Relaxed structures: Fr2CrSe2

In Fr2CrSe2, one Cr atom in 6 was replaced by Fe or Cu. All runs used one cell of 30 atoms, in which the atoms and the lattice relaxed.

Fr2CrSe2 (Ibam), spin-polarized, relaxed in PBEsol:
{"group": "Ibam", "cell": {"a": 7.452, "b": 14.567, "c": 6.699}, "sites": [["Cr", "4b", 0, 0.5, 0.25], ["Fr", "8j", 0.1629, 0.1481, 0], ["Se", "8j", 0.1641, 0.4039, 0]]}

Fr2CrSe2 (Ibam), spin-polarized, relaxed in r2SCAN:
{"group": "Ibam", "cell": {"a": 7.582, "b": 14.869, "c": 6.836}, "sites": [["Cr", "4a", 0, 0, 0.25], ["Fr", "8j", 0.162, 0.3517, 0.5], ["Se", "8j", 0.1615, 0.0971, 0.5]]}

Fe substituting for Cr in Fr2CrSe2 (Ibam), 1 in 6, spin-polarized, relaxed in PBEsol:
{"group": "C2", "cell": {"a": 9.996, "b": 14.562, "c": 15.257, "beta": 102.47}, "sites": [["Cr", "2b", 0, 0.25, 0.5], ["Cr", "4c", 0.1656, 0.75, 0.8338], ["Cr", "4c", 0.1681, 0.2502, 0.3331], ["Fe", "2a", 0, 0.7497, 0], ["Fr", "4c", 0.0239, 0.6019, 0.6393], ["Fr", "4c", 0.0279, 0.3986, 0.1365], ["Fr", "4c", 0.1407, 0.1017, 0.696], ["Fr", "4c", 0.1414, 0.8972, 0.1919], ["Fr", "4c", 0.1919, 0.8985, 0.4698], ["Fr", "4c", 0.1956, 0.1022, 0.9708], ["Se", "4c", 0.0253, 0.3459, 0.6384], ["Se", "4c", 0.0289, 0.6548, 0.137], ["Se", "4c", 0.1404, 0.8463, 0.6961], ["Se", "4c", 0.1431, 0.1538, 0.1958], ["Se", "4c", 0.1918, 0.8449, 0.9733], ["Se", "4c", 0.1936, 0.1542, 0.4714]]}

Fe substituting for Cr in Fr2CrSe2 (Ibam), 1 in 6, spin-polarized, relaxed in r2SCAN:
{"group": "C2", "cell": {"a": 10.203, "b": 14.86, "c": 15.63, "beta": 103.04}, "sites": [["Cr", "2b", 0, 0.251, 0.5], ["Cr", "4c", 0.1647, 0.2505, 0.3371], ["Cr", "4c", 0.1683, 0.7495, 0.8308], ["Fe", "2a", 0, 0.749, 0], ["Fr", "4c", 0.024, 0.6018, 0.6397], ["Fr", "4c", 0.0267, 0.397, 0.1359], ["Fr", "4c", 0.1411, 0.895, 0.1934], ["Fr", "4c", 0.1414, 0.1023, 0.6982], ["Fr", "4c", 0.19, 0.9011, 0.4699], ["Fr", "4c", 0.1923, 0.103, 0.9713], ["Se", "4c", 0.0209, 0.6501, 0.1332], ["Se", "4c", 0.0279, 0.3459, 0.6375], ["Se", "4c", 0.1466, 0.1486, 0.2013], ["Se", "4c", 0.147, 0.8505, 0.6962], ["Se", "4c", 0.1851, 0.8479, 0.9694], ["Se", "4c", 0.1946, 0.1568, 0.4748]]}

Cu substituting for Cr in Fr2CrSe2 (Ibam), 1 in 6, spin-polarized, relaxed in PBEsol:
{"group": "C2", "cell": {"a": 9.991, "b": 14.509, "c": 15.245, "beta": 102.45}, "sites": [["Cr", "2b", 0, 0.2487, 0.5], ["Cr", "4c", 0.1633, 0.7506, 0.8357], ["Cr", "4c", 0.168, 0.2498, 0.3335], ["Cu", "2a", 0, 0.7506, 0], ["Fr", "4c", 0.0238, 0.5998, 0.6393], ["Fr", "4c", 0.0258, 0.4005, 0.1359], ["Fr", "4c", 0.139, 0.8965, 0.1867], ["Fr", "4c", 0.141, 0.1, 0.6972], ["Fr", "4c", 0.1914, 0.8976, 0.4685], ["Fr", "4c", 0.2003, 0.1056, 0.9706], ["Se", "4c", 0.0267, 0.3442, 0.6387], ["Se", "4c", 0.0294, 0.6563, 0.1392], ["Se", "4c", 0.1385, 0.8434, 0.6958], ["Se", "4c", 0.1444, 0.1564, 0.1949], ["Se", "4c", 0.1937, 0.846, 0.9716], ["Se", "4c", 0.1941, 0.1535, 0.4717]]}

Cu substituting for Cr in Fr2CrSe2 (Ibam), 1 in 6, spin-polarized, relaxed in r2SCAN:
{"group": "C2", "cell": {"a": 10.198, "b": 14.785, "c": 15.589, "beta": 102.79}, "sites": [["Cr", "2b", 0, 0.2487, 0.5], ["Cr", "4c", 0.1653, 0.2497, 0.3345], ["Cr", "4c", 0.1655, 0.7504, 0.8355], ["Cu", "2a", 0, 0.7506, 0], ["Fr", "4c", 0.0242, 0.402, 0.1376], ["Fr", "4c", 0.025, 0.6004, 0.6377], ["Fr", "4c", 0.1354, 0.8975, 0.1862], ["Fr", "4c", 0.1434, 0.0987, 0.697], ["Fr", "4c", 0.1886, 0.8964, 0.4661], ["Fr", "4c", 0.2015, 0.1056, 0.9714], ["Se", "4c", 0.0259, 0.3475, 0.6362], ["Se", "4c", 0.0274, 0.6592, 0.1391], ["Se", "4c", 0.1412, 0.157, 0.1964], ["Se", "4c", 0.1415, 0.8427, 0.6944], ["Se", "4c", 0.188, 0.1494, 0.4705], ["Se", "4c", 0.1942, 0.8438, 0.9712]]}
